Relaxed structures from a DFT study of Ca on Zn's site at the I2 stacking fault on (0001) in ZnO (P63mc)

They can include metastable forms and reference structures, such as a clean host or a free molecule. Learned potentials proposed many of the starting structures, and made any amorphous part.

A guest at one site (CaO120Zn119), relaxed in r2SCAN:
240
Lattice="9.7068 -5.6042 0 0 11.2085 0 -1.6178 -0.934 26.0828" pbc="T T T"
Zn 3.236 0.004 0
Zn 1.622 2.799 0
Zn 4.85 2.799 0
O 4.852 -2.808 1.949
O 8.086 -2.798 1.949
O -0.004 -0.003 1.946
O 6.476 -0.003 1.946
O 8.093 2.806 1.949
O -0.005 5.604 1.949
O 3.236 5.609 1.946
O 6.477 5.604 1.949
O 1.62 8.4 1.949
O 3.236 0.008 1.98
O 1.626 2.797 1.98
O 4.846 2.797 1.98
Zn 6.472 -3.737 2.58
Zn 1.608 -0.941 2.571
Zn 4.864 -0.941 2.571
Zn 8.089 -0.935 2.59
Zn -0.01 1.862 2.571
Zn 3.236 1.867 2.643
Zn 6.482 1.862 2.571
Zn 1.618 4.681 2.571
Zn 4.854 4.681 2.571
Zn 8.089 4.669 2.59
Zn 0 7.472 2.58
Zn 3.236 7.472 2.59
O 1.595 -0.951 4.543
O 4.877 -0.951 4.543
O -0.025 1.855 4.543
O 6.497 1.855 4.543
O 1.616 4.698 4.543
O 4.856 4.698 4.543
O 6.472 -3.737 4.551
O 8.09 -0.935 4.564
O 3.236 1.867 4.648
O 8.089 4.669 4.565
O 0 7.472 4.551
O 3.236 7.472 4.564
Zn 4.858 -2.812 5.194
Zn 8.08 -2.801 5.194
Zn 3.236 -0.063 5.152
Zn 0 -0.001 5.2
Zn 6.472 -0.001 5.2
Zn 1.565 2.832 5.152
Zn 4.908 2.833 5.152
Zn 8.099 2.803 5.194
Zn -0.006 5.611 5.194
Zn 3.236 5.604 5.2
Zn 6.478 5.611 5.194
Zn 1.614 8.397 5.194
O 3.236 -0.22 7.102
O 1.428 2.911 7.103
O 5.044 2.911 7.102
O 4.858 -2.853 7.168
O 8.043 -2.781 7.168
O 0.021 0.011 7.182
O 6.451 0.011 7.182
O 8.135 2.823 7.168
O -0.041 5.633 7.168
O 3.236 5.58 7.182
O 6.513 5.633 7.168
O 1.614 8.355 7.168
Ca 3.236 1.867 7.743
Zn 6.471 -3.737 7.829
Zn 1.6 -1 7.808
Zn 4.871 -1 7.808
Zn 8.074 -0.926 7.807
Zn -0.065 1.885 7.808
Zn 6.537 1.885 7.808
Zn 1.57 4.717 7.808
Zn 4.901 4.717 7.808
Zn 8.105 4.678 7.807
Zn 0 7.472 7.829
Zn 3.236 7.454 7.807
O 6.471 -3.737 9.804
O 1.622 -0.939 9.789
O 4.849 -0.939 9.789
O 8.084 -0.932 9.787
O -0.002 1.873 9.789
O 6.473 1.873 9.789
O 1.612 4.668 9.789
O 4.859 4.668 9.789
O 8.094 4.673 9.787
O 0 7.472 9.803
O 3.236 7.466 9.787
O 3.236 1.867 9.952
Zn 4.849 -2.808 10.429
Zn 8.088 -2.796 10.428
Zn 0.007 0.003 10.417
Zn 6.465 0.003 10.418
Zn 8.091 2.808 10.429
Zn -0.006 5.602 10.428
Zn 3.236 5.596 10.418
Zn 6.478 5.602 10.429
Zn 1.623 8.401 10.428
Zn 3.236 -0.02 10.47
Zn 1.601 2.811 10.47
Zn 4.87 2.811 10.47
O 4.852 -2.809 12.408
O 8.085 -2.798 12.408
O 0.005 0.002 12.401
O 3.236 -0.018 12.446
O 6.466 0.002 12.401
O 1.603 2.81 12.446
O 4.868 2.81 12.446
O 8.093 2.806 12.408
O -0.006 5.605 12.408
O 3.236 5.598 12.401
O 6.477 5.605 12.408
O 1.62 8.4 12.408
Zn 8.095 -4.667 13.037
Zn 6.465 -1.865 13.037
Zn 1.619 0.934 13.05
Zn 8.083 0.937 13.037
Zn 1.618 6.531 13.037
Zn 4.854 6.53 13.037
Zn 0.006 9.343 13.037
Zn 3.236 -1.886 13.058
Zn 4.852 0.934 13.05
Zn -0.015 3.744 13.058
Zn 3.236 3.734 13.05
Zn 6.486 3.744 13.058
O 8.091 -4.669 15.018
O 3.236 -1.877 15.035
O 6.468 -1.868 15.018
O 1.617 0.933 15.03
O 4.855 0.933 15.031
O 8.087 0.935 15.018
O -0.007 3.74 15.035
O 3.236 3.737 15.031
O 6.478 3.739 15.035
O 1.617 6.535 15.018
O 4.854 6.535 15.018
O 0.003 9.341 15.018
Zn 6.471 -3.737 15.647
Zn 0 7.472 15.647
Zn 1.619 -0.936 15.655
Zn 4.852 -0.936 15.655
Zn 8.081 -0.93 15.655
Zn 0 1.869 15.655
Zn 3.235 1.867 15.655
Zn 6.472 1.869 15.655
Zn 1.616 4.669 15.655
Zn 4.855 4.669 15.655
Zn 8.097 4.674 15.655
Zn 3.235 7.462 15.655
O 6.471 -3.737 17.623
O 1.618 -0.935 17.629
O 4.854 -0.936 17.63
O 8.087 -0.934 17.63
O 0 1.868 17.629
O 3.235 1.867 17.63
O 6.472 1.868 17.63
O 1.617 4.67 17.63
O 4.854 4.67 17.63
O 8.091 4.671 17.629
O 0 7.472 17.623
O 3.235 7.469 17.63
Zn 8.089 -4.67 18.256
Zn 3.235 -1.87 18.255
Zn 6.47 -1.87 18.257
Zn 1.617 0.933 18.256
Zn 4.853 0.933 18.256
Zn 8.09 0.935 18.256
Zn -0.001 3.736 18.255
Zn 3.235 3.736 18.256
Zn 6.473 3.737 18.256
Zn 1.616 6.537 18.257
Zn 4.855 6.538 18.256
Zn 0.001 9.339 18.256
O 8.09 -4.67 20.231
O 3.235 -1.868 20.23
O 6.471 -1.869 20.232
O 1.618 0.933 20.231
O 4.853 0.933 20.231
O 8.09 0.934 20.231
O 0 3.735 20.23
O 3.235 3.735 20.231
O 6.473 3.736 20.232
O 1.618 6.537 20.232
O 4.854 6.538 20.231
O 0.001 9.34 20.231
Zn 6.473 -3.737 20.859
Zn 1.618 -0.934 20.86
Zn 4.852 -0.934 20.86
Zn 8.09 -0.935 20.857
Zn 0.001 1.867 20.86
Zn 3.235 1.867 20.86
Zn 6.471 1.867 20.857
Zn 1.618 4.668 20.86
Zn 4.853 4.669 20.857
Zn 8.091 4.671 20.86
Zn 0 7.473 20.859
Zn 3.236 7.473 20.857
O 6.474 -3.739 22.833
O 1.618 -0.933 22.835
O 4.852 -0.934 22.835
O 8.092 -0.936 22.832
O 0.002 1.866 22.835
O 3.234 1.866 22.835
O 6.47 1.866 22.832
O 1.618 4.667 22.835
O 4.851 4.669 22.832
O 8.092 4.671 22.835
O 0 7.474 22.833
O 3.236 7.474 22.832
Zn 8.092 -4.67 23.465
Zn 3.234 -1.868 23.465
Zn 6.472 -1.869 23.454
Zn 1.618 0.933 23.469
Zn 4.851 0.935 23.465
Zn 8.089 0.933 23.457
Zn 0 3.733 23.465
Zn 3.236 3.733 23.465
Zn 6.471 3.735 23.454
Zn 1.618 6.538 23.454
Zn 4.854 6.537 23.457
Zn 0.003 9.341 23.465
O 8.094 -4.667 25.441
O 3.231 -1.867 25.441
O 6.471 -1.868 25.428
O 1.618 0.933 25.445
O 4.85 0.937 25.441
O 8.089 0.933 25.431
O -0.001 3.73 25.441
O 3.237 3.73 25.441
O 6.472 3.736 25.428
O 1.618 6.537 25.428
O 4.854 6.538 25.431
O 0.006 9.342 25.441
Zn 6.47 -3.734 26.058
Zn 4.855 -0.935 26.056
Zn 8.087 -0.935 26.058
Zn 6.473 1.87 26.058
Zn 1.618 4.671 26.056
Zn 4.857 4.669 26.058
Zn 8.088 4.669 26.056
Zn 0.002 7.469 26.058
Zn 3.235 7.469 26.058

A guest at one site (CaO120Zn119), relaxed in r2SCAN:
240
Lattice="9.7068 -5.6042 0 0 11.2085 0 -1.6178 -0.934 26.0828" pbc="T T T"
Zn 8.087 -2.797 -0.001
Zn 3.235 -0.023 0.04
Zn 9.701 -0.001 0
Zn 1.598 2.814 0.04
Zn 4.872 2.814 0.04
Zn 8.09 2.807 0
Zn 6.476 5.603 0
Zn 1.621 8.403 0
Zn 4.849 8.403 0
O 4.853 -2.804 1.974
O 8.087 -2.801 1.974
O 0 0 1.969
O 3.235 -0.017 2.01
O 6.47 0 1.97
O 1.603 2.811 2.01
O 4.867 2.811 2.01
O 8.09 2.803 1.974
O -0.002 5.605 1.974
O 3.235 5.604 1.97
O 6.472 5.605 1.974
O 1.617 8.405 1.974
Zn 6.471 -3.736 2.604
Zn 1.608 -0.94 2.616
Zn 4.862 -0.94 2.616
Zn 8.088 -0.934 2.604
Zn -0.01 1.863 2.616
Zn 3.235 1.868 2.592
Zn 6.48 1.863 2.616
Zn 1.617 4.681 2.616
Zn 4.853 4.681 2.616
Zn 8.089 4.671 2.604
Zn -0.001 7.472 2.604
Zn 3.235 7.472 2.604
O 6.471 -3.736 4.579
O 1.613 -0.936 4.589
O 4.857 -0.936 4.589
O 8.089 -0.934 4.579
O -0.004 1.866 4.589
O 3.235 1.868 4.577
O 6.475 1.866 4.589
O 1.617 4.675 4.589
O 4.853 4.675 4.589
O 8.089 4.671 4.579
O 0 7.473 4.579
O 3.235 7.473 4.579
Zn 4.853 -2.805 5.212
Zn 8.086 -2.8 5.212
Zn -0.002 -0.001 5.216
Zn 3.235 0.002 5.205
Zn 6.473 -0.001 5.216
Zn 1.619 2.801 5.205
Zn 4.852 2.802 5.205
Zn 8.091 2.804 5.212
Zn -0.003 5.606 5.212
Zn 3.235 5.607 5.216
Zn 6.474 5.606 5.212
Zn 1.618 8.404 5.212
O 4.853 -2.803 7.187
O 8.088 -2.801 7.187
O -0.001 0 7.19
O 3.235 0 7.182
O 6.471 0 7.19
O 1.617 2.802 7.182
O 4.853 2.802 7.182
O 8.09 2.803 7.187
O -0.001 5.605 7.187
O 3.235 5.605 7.19
O 6.472 5.605 7.187
O 1.618 8.406 7.187
Zn 6.471 -3.736 7.815
Zn 1.619 -0.933 7.813
Zn 4.851 -0.933 7.812
Zn 8.089 -0.934 7.816
Zn 0.001 1.869 7.813
Zn 3.235 1.868 7.811
Zn 6.47 1.87 7.812
Zn 1.617 4.669 7.812
Zn 4.854 4.669 7.812
Zn 8.089 4.671 7.817
Zn 0 7.472 7.815
Zn 3.235 7.473 7.816
O 6.47 -3.735 9.79
O 1.618 -0.933 9.789
O 4.851 -0.933 9.788
O 8.088 -0.934 9.79
O 0 1.868 9.789
O 3.235 1.868 9.787
O 6.472 1.87 9.787
O 1.617 4.669 9.788
O 4.855 4.67 9.787
O 8.09 4.671 9.791
O 0 7.471 9.79
O 3.235 7.472 9.79
Zn 4.852 -2.801 10.417
Zn 8.089 -2.802 10.418
Zn 0.001 0.001 10.421
Zn 3.235 0.001 10.42
Zn 6.469 0.002 10.416
Zn 1.618 2.801 10.42
Zn 4.853 2.802 10.416
Zn 8.09 2.802 10.417
Zn 0 5.603 10.417
Zn 3.236 5.602 10.416
Zn 6.472 5.606 10.417
Zn 1.617 8.407 10.418
O 4.849 -2.8 12.397
O 8.088 -2.802 12.397
O 0.001 0.001 12.401
O 3.234 0.001 12.4
O 6.468 0.003 12.396
O 1.618 2.801 12.4
O 4.853 2.802 12.395
O 8.092 2.803 12.397
O -0.001 5.601 12.397
O 3.236 5.601 12.396
O 6.473 5.607 12.397
O 1.617 8.407 12.397
Zn 8.091 -4.668 13.031
Zn 3.232 -1.867 13.031
Zn 6.47 -1.867 13.021
Zn 1.617 0.934 13.036
Zn 4.851 0.936 13.031
Zn 8.089 0.934 13.023
Zn -0.001 3.733 13.031
Zn 3.236 3.734 13.031
Zn 6.472 3.737 13.02
Zn 1.618 6.537 13.021
Zn 4.853 6.539 13.023
Zn 0.002 9.341 13.031
O 8.093 -4.666 15.012
O 3.23 -1.866 15.012
O 6.47 -1.867 14.999
O 1.617 0.934 15.017
O 4.849 0.938 15.012
O 8.089 0.934 15.003
O -0.001 3.731 15.012
O 3.236 3.731 15.012
O 6.472 3.737 14.999
O 1.617 6.537 14.999
O 4.853 6.539 15.003
O 0.005 9.342 15.012
Zn 6.469 -3.733 15.63
Zn 4.854 -0.934 15.628
Zn 8.086 -0.934 15.63
Zn 6.472 1.871 15.63
Zn 1.618 4.671 15.628
Zn 4.856 4.671 15.63
Zn 8.087 4.67 15.628
Zn 0.001 7.47 15.63
Zn 3.234 7.47 15.631
Zn 1.617 -0.929 15.655
Zn 0.003 1.866 15.655
Zn 3.231 1.866 15.655
O 6.467 -3.732 17.604
O 1.617 -0.925 17.635
O 4.857 -0.936 17.601
O 8.083 -0.933 17.604
O 0.007 1.864 17.635
O 3.227 1.864 17.635
O 6.474 1.872 17.604
O 1.617 4.675 17.601
O 4.858 4.671 17.604
O 8.084 4.668 17.601
O 0.001 7.467 17.604
O 3.233 7.467 17.604
Zn 8.078 -4.675 18.227
Zn 3.245 -1.874 18.227
Zn 6.471 -1.868 18.244
Zn 4.863 0.929 18.227
Zn 8.088 0.934 18.235
Zn -0.001 3.748 18.227
Zn 3.236 3.748 18.227
Zn 6.47 3.736 18.244
Zn 1.617 6.538 18.244
Zn 4.853 6.538 18.235
Zn -0.01 9.334 18.227
Zn 1.617 0.934 18.297
O 8.063 -4.682 20.198
O 3.258 -1.884 20.198
O 6.471 -1.868 20.219
O 4.878 0.922 20.198
O 8.088 0.934 20.207
O 6.47 3.736 20.219
O -0.003 3.764 20.198
O 3.237 3.764 20.198
O 1.617 6.539 20.219
O 4.853 6.538 20.206
O -0.023 9.325 20.198
O 1.617 0.934 20.301
Zn 6.461 -3.735 20.849
Zn 1.617 -0.995 20.808
Zn 8.082 -0.926 20.849
Zn -0.053 1.899 20.808
Zn 3.288 1.899 20.808
Zn 6.48 1.87 20.849
Zn 4.859 4.678 20.849
Zn -0.004 7.463 20.849
Zn 3.239 7.463 20.849
Zn 4.854 -0.934 20.855
Zn 1.617 4.671 20.855
Zn 8.088 4.67 20.855
O 6.425 -3.715 22.823
O 1.617 -1.151 22.759
O 4.833 -0.923 22.837
O 8.047 -0.905 22.823
O 6.516 1.89 22.823
O -0.189 1.977 22.759
O 3.423 1.977 22.759
O 1.617 4.648 22.837
O 4.894 4.699 22.823
O 8.108 4.682 22.837
O -0.005 7.422 22.823
O 3.239 7.422 22.823
Ca 1.617 0.934 23.407
Zn 8.023 -4.653 23.462
Zn 3.253 -1.933 23.462
Zn 6.456 -1.859 23.463
Zn 8.088 0.934 23.484
Zn 4.918 0.951 23.462
Zn 6.486 3.745 23.463
Zn -0.048 3.784 23.462
Zn 3.282 3.784 23.462
Zn 1.617 6.521 23.463
Zn 4.853 6.538 23.484
Zn -0.019 9.276 23.462
O 8.087 -4.666 25.443
O 3.232 -1.872 25.443
O 6.467 -1.866 25.443
O 4.855 0.938 25.443
O -0.005 3.736 25.443
O 3.239 3.736 25.443
O 6.474 3.738 25.443
O 1.617 6.534 25.443
O 0.002 9.337 25.443
O 8.088 0.934 25.458
O 4.853 6.538 25.458
O 1.617 0.934 25.617
Zn -1.613 -0.931 26.074
Zn 4.848 -0.931 26.074
Zn 1.617 4.665 26.074

A guest at one site (CaO120Zn119), relaxed in r2SCAN:
240
Lattice="9.7068 -5.6042 0 0 11.2085 0 -1.6178 -0.934 26.0828" pbc="T T T"
Zn 6.471 0 0.008
Zn 3.235 5.604 0.008
O 4.857 -2.805 1.967
O 8.091 -2.799 1.967
O 3.237 -0.004 1.967
O 6.471 0 1.982
O 1.615 2.805 1.967
O 4.85 2.8 1.967
O 8.085 2.802 1.967
O 0 5.608 1.967
O 3.236 5.604 1.982
O 6.469 5.6 1.967
O 1.622 8.406 1.967
O 0 -0.001 2.141
Zn 6.476 -3.739 2.598
Zn 1.637 -0.946 2.646
Zn 4.855 -0.939 2.606
Zn 8.093 -0.931 2.606
Zn 0 1.89 2.646
Zn 3.231 1.865 2.597
Zn 6.466 1.869 2.606
Zn 1.614 4.673 2.606
Zn 4.852 4.665 2.606
Zn 8.069 4.658 2.646
Zn 0 7.478 2.597
Zn 3.24 7.473 2.606
O 6.472 -3.736 4.576
O 1.633 -0.943 4.616
O 4.855 -0.935 4.58
O 8.089 -0.932 4.581
O 0 1.885 4.616
O 3.236 1.868 4.576
O 6.47 1.867 4.58
O 1.618 4.672 4.58
O 4.852 4.669 4.58
O 8.075 4.662 4.616
O 0 7.472 4.576
O 3.237 7.471 4.581
Zn 4.854 -2.803 5.21
Zn 8.08 -2.797 5.222
Zn 0 0 5.199
Zn 3.246 0.005 5.222
Zn 6.471 0 5.21
Zn 1.627 2.808 5.222
Zn 4.853 2.802 5.21
Zn 8.089 2.791 5.222
Zn 0 5.605 5.21
Zn 3.236 5.604 5.21
Zn 6.462 5.609 5.222
Zn 1.618 8.395 5.222
O 4.854 -2.802 7.185
O 8.085 -2.8 7.195
O 0 0 7.183
O 3.24 0.002 7.195
O 6.472 0 7.185
O 1.622 2.805 7.195
O 4.854 2.802 7.185
O 8.089 2.797 7.195
O 0 5.604 7.185
O 3.236 5.604 7.185
O 6.467 5.606 7.195
O 1.618 8.402 7.195
Zn 6.469 -3.735 7.823
Zn 1.617 -0.933 7.811
Zn 4.856 -0.936 7.819
Zn 8.09 -0.931 7.818
Zn 0 1.867 7.811
Zn 3.238 1.87 7.822
Zn 6.469 1.867 7.819
Zn 1.618 4.673 7.819
Zn 4.851 4.669 7.819
Zn 8.091 4.671 7.811
Zn 0 7.47 7.823
Zn 3.239 7.471 7.818
O 6.471 -3.736 9.796
O 1.619 -0.933 9.788
O 4.855 -0.935 9.793
O 8.09 -0.933 9.793
O 0.001 1.869 9.788
O 3.237 1.869 9.796
O 6.471 1.868 9.793
O 1.618 4.672 9.793
O 4.853 4.67 9.793
O 8.089 4.67 9.789
O 0 7.472 9.796
O 3.237 7.473 9.793
Zn 4.854 -2.802 10.425
Zn 8.091 -2.802 10.42
Zn 0.001 0 10.418
Zn 3.236 0 10.42
Zn 6.472 0 10.423
Zn 1.617 2.802 10.42
Zn 4.855 2.803 10.425
Zn 8.089 2.804 10.421
Zn 0 5.604 10.425
Zn 3.236 5.605 10.423
Zn 6.473 5.603 10.421
Zn 1.619 8.408 10.42
O 4.853 -2.802 12.404
O 8.09 -2.803 12.4
O 0 0 12.399
O 3.236 0.001 12.401
O 6.473 0 12.403
O 1.619 2.802 12.401
O 4.855 2.803 12.404
O 8.089 2.803 12.401
O -0.001 5.604 12.404
O 3.236 5.606 12.403
O 6.472 5.604 12.401
O 1.617 8.408 12.4
Zn 8.09 -4.671 13.032
Zn 3.235 -1.866 13.031
Zn 6.472 -1.87 13.031
Zn 1.617 0.934 13.031
Zn 4.855 0.934 13.031
Zn 8.089 0.936 13.033
Zn 0.001 3.735 13.031
Zn 3.236 3.737 13.031
Zn 6.473 3.737 13.034
Zn 1.617 6.54 13.031
Zn 4.855 6.538 13.033
Zn 0 9.342 13.032
O 8.09 -4.672 15.012
O 3.234 -1.866 15.011
O 6.471 -1.87 15.011
O 1.616 0.933 15.012
O 4.856 0.935 15.011
O 8.089 0.937 15.014
O 0.001 3.734 15.011
O 3.238 3.738 15.011
O 6.473 3.738 15.014
O 1.616 6.54 15.011
O 4.856 6.537 15.014
O -0.002 9.342 15.012
Zn 6.474 -3.737 15.644
Zn 1.616 -0.935 15.643
Zn 4.854 -0.934 15.635
Zn 8.09 -0.934 15.633
Zn -0.002 1.867 15.643
Zn 3.236 1.868 15.633
Zn 6.471 1.871 15.644
Zn 1.618 4.671 15.635
Zn 4.856 4.669 15.644
Zn 8.09 4.671 15.648
Zn 0 7.476 15.644
Zn 3.236 7.473 15.633
O 6.477 -3.738 17.62
O 1.613 -0.937 17.619
O 4.853 -0.934 17.61
O 8.089 -0.933 17.607
O -0.005 1.866 17.619
O 3.235 1.868 17.607
O 6.47 1.874 17.62
O 1.618 4.671 17.61
O 4.858 4.667 17.62
O 8.089 4.671 17.624
O 0.001 7.478 17.62
O 3.236 7.472 17.607
Zn 3.237 -1.87 18.237
Zn 6.473 -1.865 18.237
Zn 1.619 0.935 18.235
Zn 4.851 0.934 18.237
Zn 8.089 0.933 18.235
Zn -0.001 3.739 18.237
Zn 3.234 3.734 18.237
Zn 1.62 6.539 18.237
Zn 4.852 6.539 18.235
Zn 8.089 -4.674 18.261
Zn 6.475 3.739 18.261
Zn -0.004 9.343 18.261
O 8.089 -4.679 20.242
O 3.239 -1.872 20.211
O 6.473 -1.863 20.211
O 1.622 0.937 20.208
O 4.848 0.934 20.211
O 8.089 0.929 20.208
O -0.002 3.741 20.211
O 3.232 3.732 20.211
O 6.479 3.741 20.242
O 1.623 6.538 20.211
O 4.849 6.541 20.208
O -0.008 9.345 20.242
Zn 6.461 -3.73 20.833
Zn 1.628 -0.928 20.833
Zn 4.853 -0.934 20.842
Zn 0.01 1.875 20.833
Zn 6.471 1.857 20.833
Zn 1.618 4.67 20.842
Zn 4.843 4.676 20.833
Zn 0 7.461 20.833
Zn 8.089 -0.934 20.851
Zn 3.236 1.868 20.851
Zn 8.089 4.67 20.904
Zn 3.235 7.473 20.851
O 6.448 -3.721 22.805
O 1.643 -0.922 22.805
O 4.853 -0.934 22.813
O 8.089 -0.935 22.826
O 6.469 1.84 22.805
O 0.023 1.884 22.805
O 3.236 1.868 22.826
O 1.617 4.67 22.813
O 4.828 4.682 22.805
O 0.002 7.445 22.805
O 3.235 7.472 22.826
O 8.089 4.67 22.909
Zn 8.089 -4.609 23.415
Zn 6.418 3.706 23.415
Zn 0.053 9.31 23.415
Zn 3.245 -1.87 23.455
Zn 6.467 -1.859 23.455
Zn 1.618 0.934 23.462
Zn 4.847 0.926 23.455
Zn 8.089 0.933 23.462
Zn 0.003 3.745 23.455
Zn 3.225 3.735 23.455
Zn 1.624 6.53 23.455
Zn 4.852 6.539 23.462
O 8.089 -4.453 25.366
O 3.281 -1.89 25.43
O 6.467 -1.818 25.43
O 1.598 0.922 25.444
O 4.812 0.905 25.43
O 8.089 0.957 25.443
O 6.283 3.627 25.366
O 3.19 3.714 25.43
O 0.004 3.786 25.43
O 1.659 6.509 25.43
O 4.873 6.527 25.443
O 0.188 9.231 25.366
Ca 8.089 4.67 26.013
Zn 6.453 -3.671 26.069
Zn 1.683 -0.951 26.068
Zn 8.089 -0.917 26.07
Zn 6.424 1.82 26.068
Zn 0.018 1.933 26.068
Zn 3.22 1.859 26.07
Zn 4.788 4.653 26.068
Zn 0.047 7.424 26.068
Zn 3.25 7.463 26.07
